Relaxed crystal structures

LaIrP (P63/mmc), relaxed in r2SCAN:
{"group": "P6_3/mmc", "cell": {"a": 4.097, "c": 8.598}, "sites": [["La", "2a", 0, 0, 0], ["Ir", "2c", "1/3", "2/3", 0.25], ["P", "2d", "1/3", "2/3", 0.75]]}

Mo2P (P63/mmc), relaxed in r2SCAN:
{"group": "P6_3/mmc", "cell": {"a": 3.08, "c": 10.871}, "sites": [["P", "2c", "1/3", "2/3", 0.25], ["Mo", "4f", "1/3", "2/3", 0.5973]]}

Mo2P (Pmmn), relaxed in r2SCAN:
{"group": "Pmmn", "origin": 2, "cell": {"a": 3.088, "b": 3.211, "c": 8.996}, "sites": [["Mo", "2a", 0.25, 0.25, 0.1034], ["Mo", "2b", 0.25, 0.75, 0.5883], ["P", "2a", 0.25, 0.25, 0.7865]]}

Mo2P (Amm2), relaxed in r2SCAN:
{"group": "Amm2", "cell": {"a": 3.059, "b": 3.252, "c": 8.948}, "sites": [["Mo", "2a", 0, 0, 0], ["Mo", "2b", 0.5, 0, 0.3042], ["P", "2b", 0.5, 0, 0.6085]]}

Mo2ReP3 (P-62m), relaxed in r2SCAN:
{"group": "P-62m", "cell": {"a": 5.614, "c": 3.135}, "sites": [["Re", "1a", 0, 0, 0], ["Mo", "2c", "1/3", "2/3", 0], ["P", "3g", 0.3321, 0, 0.5]]}

CaPtP (P63/mmc), relaxed in r2SCAN:
{"group": "P6_3/mmc", "cell": {"a": 4.035, "c": 8.481}, "sites": [["Ca", "2a", 0, 0, 0], ["Pt", "2c", "1/3", "2/3", 0.25], ["P", "2d", "1/3", "2/3", 0.75]]}

YIrP (P63/mmc), relaxed in PBE:
{"group": "P6_3/mmc", "cell": {"a": 4.01, "c": 8.216}, "sites": [["Y", "2a", 0, 0, 0], ["Ir", "2c", "1/3", "2/3", 0.25], ["P", "2d", "1/3", "2/3", 0.75]]}

YIrP (P-6m2), relaxed in PBE:
{"group": "P-6m2", "cell": {"a": 4.044, "c": 4.025}, "sites": [["Y", "1a", 0, 0, 0], ["Ir", "1d", "1/3", "2/3", 0.5], ["P", "1f", "2/3", "1/3", 0.5]]}

YIrP (P63/mmc), relaxed in r2SCAN:
{"group": "P6_3/mmc", "cell": {"a": 3.988, "c": 8.224}, "sites": [["Y", "2a", 0, 0, 0], ["Ir", "2c", "1/3", "2/3", 0.25], ["P", "2d", "1/3", "2/3", 0.75]]}

ThRuP (P63/mmc), relaxed in PBE:
{"group": "P6_3/mmc", "cell": {"a": 4.148, "c": 7.94}, "sites": [["Th", "2a", 0, 0, 0], ["Ru", "2c", "1/3", "2/3", 0.25], ["P", "2d", "1/3", "2/3", 0.75]]}

YRhP (P63/mmc), relaxed in PBE:
{"group": "P6_3/mmc", "cell": {"a": 4.03, "c": 7.987}, "sites": [["Y", "2a", 0, 0, 0], ["Rh", "2c", "1/3", "2/3", 0.25], ["P", "2d", "1/3", "2/3", 0.75]]}

YRhP (P63/mmc), relaxed in r2SCAN:
{"group": "P6_3/mmc", "cell": {"a": 4.01, "c": 7.994}, "sites": [["Y", "2a", 0, 0, 0], ["Rh", "2c", "1/3", "2/3", 0.25], ["P", "2d", "1/3", "2/3", 0.75]]}

LaRhP (P63/mmc), relaxed in PBE:
{"group": "P6_3/mmc", "cell": {"a": 4.134, "c": 8.417}, "sites": [["La", "2a", 0, 0, 0], ["Rh", "2c", "1/3", "2/3", 0.25], ["P", "2d", "1/3", "2/3", 0.75]]}

CaThIr2P2 (P-3m1), relaxed in r2SCAN:
{"group": "P-3m1", "cell": {"a": 4.052, "c": 8.391}, "sites": [["Ca", "1a", 0, 0, 0], ["Th", "1b", 0, 0, 0.5], ["Ir", "2d", "1/3", "2/3", 0.2691], ["P", "2d", "1/3", "2/3", 0.7641]]}
